Relaxed structures from a DFT study of SiH2 adsorbed on amorphous HfO2 with 6.7 OH per nm²

They can include metastable forms and reference structures, such as a clean host or a free molecule. Learned potentials proposed many of the starting structures, and made any amorphous part.

A slab (H16Hf28O63Si), relaxed in r2SCAN+rVV10 with the first 49 atoms held:
108
Lattice="11.0452 0 0 -0.3012 10.8186 0 0 0 30" pbc="T T F"
H 3.936 6.808 5
O 4.146 7.473 5.655
H 0.503 1.544 6.021
H 2.618 3.776 6.006
O 1.034 0.885 6.479
O 1.971 3.436 6.627
H 6.892 8.544 6.691
O 1.544 9.102 6.869
O 9.528 8.735 7.066
Hf 3.057 7.979 7.209
H 4.377 10.627 7.22
O 2.018 6.307 7.3
O 4.565 9.685 7.311
O 6.901 8.257 7.61
Hf -0.088 9.996 7.559
O 10.165 4.413 7.75
Hf 2.333 1.742 7.914
O 4.261 1.958 7.916
Hf 1.026 4.792 7.981
H 6.879 6.044 7.958
O 9.872 0.572 8.287
O 6.962 5.309 8.578
O 7.571 2.533 8.751
Hf 8.725 8.243 8.782
O 1.72 0.124 8.932
Hf 5.617 9.168 9.042
O 1.548 3.061 9.13
Hf 8.717 4.309 9.109
O 3.958 7.954 9.117
Hf 5.618 2.347 9.356
O 9.403 6.454 9.389
O 10.53 9.066 9.431
O 5.564 0.263 9.567
Hf 8.797 1.012 9.78
O 7.66 9.826 9.836
O 0.983 5.385 9.872
O 5.046 4.194 9.951
O 6.887 7.56 9.973
O 9.74 2.813 10.215
Hf 6.206 5.764 10.69
O 1.466 8.172 10.661
Hf 0.733 10.249 10.7
Hf -0.152 6.857 10.828
Hf 0.517 3.438 10.92
O 7.726 4.499 10.956
O 4.279 2.079 11.061
O 6.846 1.814 11.203
Hf 3.387 7.977 11.179
O 5.192 9.052 11.168
O 9.944 0.155 11.271
O 0.96 1.467 11.332
O 4.174 6.12 11.308
Hf 5.144 0.304 11.641
O 10.3 5.039 11.617
O 2.801 10.178 11.554
Hf 4.001 4.04 11.735
O 9.423 8.072 11.804
Hf 7.384 8.694 11.751
O 2.088 3.793 12.156
O 6.726 6.88 12.466
O 6.681 10.452 12.5
Hf 7.457 3.11 12.626
O 5.731 4.181 12.62
O 0.447 9.879 12.716
O 0.44 6.806 12.931
Hf 10.789 1.055 12.99
O 3.091 8.12 13.234
O 8.856 1.711 13.254
O -0.071 3.155 13.262
O 4.421 0.215 13.544
Hf 10.219 5.107 13.61
O 8.278 4.687 13.795
Hf 10.172 8.575 13.763
O 7.948 8.753 13.832
Hf 2.25 10.109 13.755
H 5.704 4.904 13.931
O 3.198 5.165 13.914
O 1.611 1.157 14.028
Hf 7.93 0.109 14.146
O 6.581 1.845 14.155
Hf 1.909 3.272 14.181
Hf 2.008 6.812 14.289
Hf 7.398 6.676 14.388
O 9.646 10.502 14.396
O 3.855 2.783 14.547
O 9.457 6.817 14.601
O 5.808 5.343 14.833
O 1.029 8.607 14.835
O 0.714 5.083 14.995
Hf 4.988 1.249 15.18
O 3.164 10.58 15.725
O 6.284 10.617 15.725
Hf 4.157 4.586 15.879
O 6.66 7.638 15.97
H 6.223 9.675 15.993
O 0.756 2.887 16.221
O 2.864 6.402 16.18
Si 1.565 4.407 16.507
H 2.679 10.391 16.53
H 6.152 7.075 16.586
H 1.057 2.098 16.679
O 5.034 2.727 16.715
H 3.095 6.943 16.939
O 5.181 5.533 17.392
H 5.606 2.893 17.469
H 0.754 5.168 17.48
H 2.816 4.125 17.568
H 4.876 5.553 18.299

A slab (H16Hf28O63Si), relaxed in r2SCAN+rVV10 with the first 49 atoms held:
108
Lattice="11.0452 0 0 -0.3012 10.8186 0 0 0 30" pbc="T T F"
H 3.936 6.808 5
O 4.146 7.473 5.655
H 0.503 1.544 6.021
H 2.618 3.776 6.006
O 1.034 0.885 6.479
O 1.971 3.436 6.627
H 6.892 8.544 6.691
O 1.544 9.102 6.869
O 9.528 8.735 7.066
Hf 3.057 7.979 7.209
H 4.377 10.627 7.22
O 2.018 6.307 7.3
O 4.565 9.685 7.311
O 6.901 8.257 7.61
Hf -0.088 9.996 7.559
O 10.165 4.413 7.75
Hf 2.333 1.742 7.914
O 4.261 1.958 7.916
Hf 1.026 4.792 7.981
H 6.879 6.044 7.958
O 9.872 0.572 8.287
O 6.962 5.309 8.578
O 7.571 2.533 8.751
Hf 8.725 8.243 8.782
O 1.72 0.124 8.932
Hf 5.617 9.168 9.042
O 1.548 3.061 9.13
Hf 8.717 4.309 9.109
O 3.958 7.954 9.117
Hf 5.618 2.347 9.356
O 9.403 6.454 9.389
O 10.53 9.066 9.431
O 5.564 0.263 9.567
Hf 8.797 1.012 9.78
O 7.66 9.826 9.836
O 0.983 5.385 9.872
O 5.046 4.194 9.951
O 6.887 7.56 9.973
O 9.74 2.813 10.215
Hf 6.206 5.764 10.69
O 1.466 8.172 10.661
Hf 0.733 10.249 10.7
Hf -0.152 6.857 10.828
Hf 0.517 3.438 10.92
O 7.726 4.499 10.956
O 4.279 2.079 11.061
O 6.846 1.814 11.203
Hf 3.387 7.977 11.179
O 5.192 9.052 11.168
O 10.018 0.157 11.231
O 1.031 1.457 11.34
O 4.149 6.135 11.352
O 2.849 10.205 11.522
Hf 5.284 0.337 11.603
O 10.288 5.042 11.581
O 9.372 8.162 11.64
Hf 4.033 3.975 11.752
Hf 7.34 8.63 11.761
O 2.098 3.899 12.15
O 6.726 6.844 12.465
O 6.728 10.436 12.51
Hf 7.498 3.168 12.645
O 5.757 4.236 12.616
O 0.512 9.859 12.797
O 0.361 6.924 12.9
Hf 10.781 1.046 12.978
O 8.85 1.704 13.19
O -0.068 3.116 13.15
O 2.8 8.25 13.395
O 4.504 0.356 13.455
Hf 10.117 5.273 13.536
Hf 10.005 8.526 13.587
Hf 2.388 10.318 13.569
O 7.967 8.722 13.846
O 8.254 4.671 13.864
H 5.77 4.89 13.984
O 1.581 1.258 14.057
Hf 1.803 3.359 14.142
O 3.096 5.244 14.054
Hf 7.925 0.148 14.165
O 6.626 1.938 14.161
O 3.881 2.913 14.349
Hf 1.852 6.748 14.423
O 9.611 10.516 14.379
Hf 7.455 6.705 14.497
O 0.626 5.044 14.781
O 5.827 5.314 14.9
Hf 4.987 1.396 15.126
O 0.141 7.882 15.329
O 6.242 7.987 15.604
O 3.122 10.711 15.611
O 6.185 10.676 15.649
Hf 4.131 4.684 15.846
H 6.081 9.68 15.782
O 8.867 6.622 16.019
O 2.269 3.611 16.236
O 2.878 6.496 16.205
H 5.626 7.53 16.188
H 2.759 0.103 16.274
Si 10.195 7.342 16.582
O 4.997 2.824 16.667
H 1.591 4.148 16.662
H 3.043 6.897 17.062
H -0.03 6.412 17.403
H 9.848 8.548 17.379
H 5.404 2.877 17.533
O 4.781 5.499 17.557
H 5.612 5.337 18.006

A slab (H16Hf28O63Si), relaxed in r2SCAN+rVV10 with the first 49 atoms held:
108
Lattice="11.0452 0 0 -0.3012 10.8186 0 0 0 30" pbc="T T F"
H 3.936 6.808 5
O 4.146 7.473 5.655
H 0.503 1.544 6.021
H 2.618 3.776 6.006
O 1.034 0.885 6.479
O 1.971 3.436 6.627
H 6.892 8.544 6.691
O 1.544 9.102 6.869
O 9.528 8.735 7.066
Hf 3.057 7.979 7.209
H 4.377 10.627 7.22
O 2.018 6.307 7.3
O 4.565 9.685 7.311
O 6.901 8.257 7.61
Hf -0.088 9.996 7.559
O 10.165 4.413 7.75
Hf 2.333 1.742 7.914
O 4.261 1.958 7.916
Hf 1.026 4.792 7.981
H 6.879 6.044 7.958
O 9.872 0.572 8.287
O 6.962 5.309 8.578
O 7.571 2.533 8.751
Hf 8.725 8.243 8.782
O 1.72 0.124 8.932
Hf 5.617 9.168 9.042
O 1.548 3.061 9.13
Hf 8.717 4.309 9.109
O 3.958 7.954 9.117
Hf 5.618 2.347 9.356
O 9.403 6.454 9.389
O 10.53 9.066 9.431
O 5.564 0.263 9.567
Hf 8.797 1.012 9.78
O 7.66 9.826 9.836
O 0.983 5.385 9.872
O 5.046 4.194 9.951
O 6.887 7.56 9.973
O 9.74 2.813 10.215
Hf 6.206 5.764 10.69
O 1.466 8.172 10.661
Hf 0.733 10.249 10.7
Hf -0.152 6.857 10.828
Hf 0.517 3.438 10.92
O 7.726 4.499 10.956
O 4.279 2.079 11.061
O 6.846 1.814 11.203
Hf 3.387 7.977 11.179
O 5.192 9.052 11.168
O 9.977 0.185 11.252
O 4.168 6.114 11.334
O 0.998 1.499 11.355
O 2.789 10.176 11.548
Hf 5.169 0.3 11.635
O 10.282 5.042 11.585
Hf 4.017 3.976 11.76
O 9.393 8.111 11.818
Hf 7.37 8.67 11.764
O 2.07 3.999 12.191
O 6.75 6.864 12.454
O 6.699 10.448 12.504
Hf 7.485 3.135 12.593
O 5.786 4.278 12.551
O 0.441 9.91 12.731
O 0.398 6.875 12.897
Hf 10.778 1.065 12.996
O 10.954 3.166 13.227
O 3.026 8.097 13.248
O 8.846 1.726 13.285
O 4.414 0.187 13.507
Hf 10.242 5.159 13.566
O 8.276 4.722 13.823
H 5.67 4.994 13.762
Hf 10.15 8.602 13.765
Hf 2.247 10.108 13.751
O 7.867 8.711 13.922
O 6.531 1.904 14.02
O 1.558 1.224 14.07
O 3.902 3.012 14.125
Hf 7.863 0.146 14.17
Hf 1.849 3.356 14.161
Hf 7.471 6.638 14.395
Hf 1.912 6.82 14.384
O 9.581 10.507 14.376
O 9.511 6.832 14.602
O 5.707 5.463 14.682
O 0.786 5.089 14.799
O 0.989 8.631 14.862
Hf 4.886 1.438 15.031
O 6.441 0.023 15.701
Hf 4.165 4.721 15.748
O 3.095 10.81 15.671
O 3.073 6.661 16.142
H 5.781 10.03 16.123
O 2.383 3.542 16.238
O 7.029 7.069 16.313
H 2.82 0.04 16.438
O 5.065 2.865 16.502
H 5.778 7.982 16.607
H 1.697 4.041 16.696
O 4.954 8.551 16.736
H 6.603 6.35 16.817
Si 3.566 7.836 17.203
H 5.455 3.105 17.347
H 2.508 8.856 17.281
O 5.047 5.282 17.492
H 4.739 5.813 18.231
H 3.699 7.244 18.562

A slab (H14Hf28O63), relaxed in r2SCAN+rVV10 with the first 49 atoms held:
105
Lattice="11.0452 0 0 -0.3012 10.8186 0 0 0 30" pbc="T T F"
H 3.936 6.808 5
O 4.146 7.473 5.655
H 0.503 1.544 6.021
H 2.618 3.776 6.006
O 1.034 0.885 6.479
O 1.971 3.436 6.627
H 6.892 8.544 6.691
O 1.544 9.102 6.869
O 9.528 8.735 7.066
Hf 3.057 7.979 7.209
H 4.377 10.627 7.22
O 2.018 6.307 7.3
O 4.565 9.685 7.311
O 6.901 8.257 7.61
Hf -0.088 9.996 7.559
O 10.165 4.413 7.75
Hf 2.333 1.742 7.914
O 4.261 1.958 7.916
Hf 1.026 4.792 7.981
H 6.879 6.044 7.958
O 9.872 0.572 8.287
O 6.962 5.309 8.578
O 7.571 2.533 8.751
Hf 8.725 8.243 8.782
O 1.72 0.124 8.932
Hf 5.617 9.168 9.042
O 1.548 3.061 9.13
Hf 8.717 4.309 9.109
O 3.958 7.954 9.117
Hf 5.618 2.347 9.356
O 9.403 6.454 9.389
O 10.53 9.066 9.431
O 5.564 0.263 9.567
Hf 8.797 1.012 9.78
O 7.66 9.826 9.836
O 0.983 5.385 9.872
O 5.046 4.194 9.951
O 6.887 7.56 9.973
O 9.74 2.813 10.215
Hf 6.206 5.764 10.69
O 1.466 8.172 10.661
Hf 0.733 10.249 10.7
Hf -0.152 6.857 10.828
Hf 0.517 3.438 10.92
O 7.726 4.499 10.956
O 4.279 2.079 11.061
O 6.846 1.814 11.203
Hf 3.387 7.977 11.179
O 5.192 9.052 11.168
O 9.975 0.179 11.257
O 1.004 1.495 11.356
O 4.181 6.124 11.353
Hf 5.16 0.298 11.626
O 10.289 5.046 11.599
O 2.787 10.188 11.555
Hf 7.381 8.698 11.746
Hf 4.044 3.95 11.823
O 9.405 8.107 11.79
O 2.073 4.008 12.154
O 6.748 6.895 12.476
O 6.701 10.471 12.48
Hf 7.497 3.156 12.585
O 5.812 4.309 12.609
O 0.448 9.918 12.734
O 0.379 6.893 12.923
Hf 10.788 1.073 12.996
O -0.059 3.164 13.209
O 2.997 8.112 13.244
O 8.86 1.741 13.268
O 4.472 0.055 13.532
Hf 10.235 5.165 13.584
Hf 10.141 8.613 13.747
O 3.873 2.781 13.831
O 8.294 4.706 13.824
O 7.94 8.778 13.839
Hf 2.247 10.079 13.758
O 6.55 1.914 14.048
H 5.802 4.864 13.972
Hf 7.9 0.15 14.14
O 1.548 1.246 14.104
Hf 1.872 3.343 14.111
O 3.223 5.232 14.149
Hf 7.434 6.705 14.386
Hf 1.9 6.826 14.386
O 9.616 10.535 14.396
O 9.471 6.854 14.624
O 0.771 5.048 14.802
Hf 4.861 1.434 14.93
O 5.894 5.313 14.891
O 0.991 8.647 14.869
O 6.509 0.014 15.695
O 3.096 10.787 15.698
Hf 4.189 4.889 15.912
O 6.69 7.649 15.978
H 6.066 9.933 16.034
O 2.549 3.515 16.168
O 2.949 6.634 16.2
H 2.489 10.801 16.441
O 5.08 2.955 16.475
H 6.133 7.178 16.616
H 2.633 2.796 16.797
H 5.99 3.027 16.782
H 3.049 7.134 17.012
O 4.916 5.746 17.587
H 5.53 5.331 18.195

A slab (H14Hf28O63), relaxed in r2SCAN+rVV10 with the first 49 atoms held:
105
Lattice="11.0452 0 0 -0.3012 10.8186 0 0 0 30" pbc="T T F"
H 3.936 6.808 5
O 4.146 7.473 5.655
H 0.503 1.544 6.021
H 2.618 3.776 6.006
O 1.034 0.885 6.479
O 1.971 3.436 6.627
H 6.892 8.544 6.691
O 1.544 9.102 6.869
O 9.528 8.735 7.066
Hf 3.057 7.979 7.209
H 4.377 10.627 7.22
O 2.018 6.307 7.3
O 4.565 9.685 7.311
O 6.901 8.257 7.61
Hf -0.088 9.996 7.559
O 10.165 4.413 7.75
Hf 2.333 1.742 7.914
O 4.261 1.958 7.916
Hf 1.026 4.792 7.981
H 6.879 6.044 7.958
O 9.872 0.572 8.287
O 6.962 5.309 8.578
O 7.571 2.533 8.751
Hf 8.725 8.243 8.782
O 1.72 0.124 8.932
Hf 5.617 9.168 9.042
O 1.548 3.061 9.13
Hf 8.717 4.309 9.109
O 3.958 7.954 9.117
Hf 5.618 2.347 9.356
O 9.403 6.454 9.389
O 10.53 9.066 9.431
O 5.564 0.263 9.567
Hf 8.797 1.012 9.78
O 7.66 9.826 9.836
O 0.983 5.385 9.872
O 5.046 4.194 9.951
O 6.887 7.56 9.973
O 9.74 2.813 10.215
Hf 6.206 5.764 10.69
O 1.466 8.172 10.661
Hf 0.733 10.249 10.7
Hf -0.152 6.857 10.828
Hf 0.517 3.438 10.92
O 7.726 4.499 10.956
O 4.279 2.079 11.061
O 6.846 1.814 11.203
Hf 3.387 7.977 11.179
O 5.192 9.052 11.168
O 9.963 0.186 11.248
O 0.998 1.499 11.342
O 4.176 6.109 11.345
O 2.789 10.175 11.531
Hf 5.163 0.293 11.633
O 10.301 5.04 11.587
Hf 4.036 3.974 11.748
Hf 7.38 8.69 11.741
O 9.388 8.098 11.761
O 2.11 3.971 12.23
O 6.731 6.872 12.47
O 6.704 10.465 12.461
Hf 7.475 3.128 12.611
O 5.753 4.243 12.634
O 0.423 9.927 12.701
O 0.35 6.893 12.939
Hf 10.774 1.076 12.983
O -0.069 3.161 13.205
O 2.958 8.105 13.249
O 8.848 1.74 13.262
O 4.435 0.065 13.518
Hf 10.227 5.164 13.575
Hf 10.133 8.606 13.738
Hf 2.208 10.057 13.746
O 8.29 4.697 13.772
O 7.926 8.768 13.825
H 5.891 4.797 14.016
Hf 7.902 0.127 14.128
O 1.533 1.234 14.084
O 6.535 1.843 14.064
Hf 1.841 3.302 14.197
O 3.886 2.807 14.257
O 3.241 5.314 14.368
Hf 7.41 6.694 14.376
O 9.608 10.536 14.377
Hf 1.877 6.828 14.471
O 9.434 6.845 14.628
O 0.736 5.023 14.825
O 0.894 8.714 14.82
O 6.001 5.203 14.946
Hf 4.912 1.242 15.053
O 3.054 10.681 15.691
O 6.218 10.651 15.673
Hf 4.303 4.469 15.823
O 6.517 7.703 15.862
H 6.133 9.705 15.92
O 2.381 3.477 16.262
H 2.73 0.003 16.408
O 2.339 7.144 16.407
H 5.901 7.236 16.442
O 5.125 2.645 16.641
H 1.769 4.035 16.755
H 1.898 7.924 16.753
O 4.299 5.684 17.318
H 3.594 6.373 17.278
H 5.639 2.619 17.45
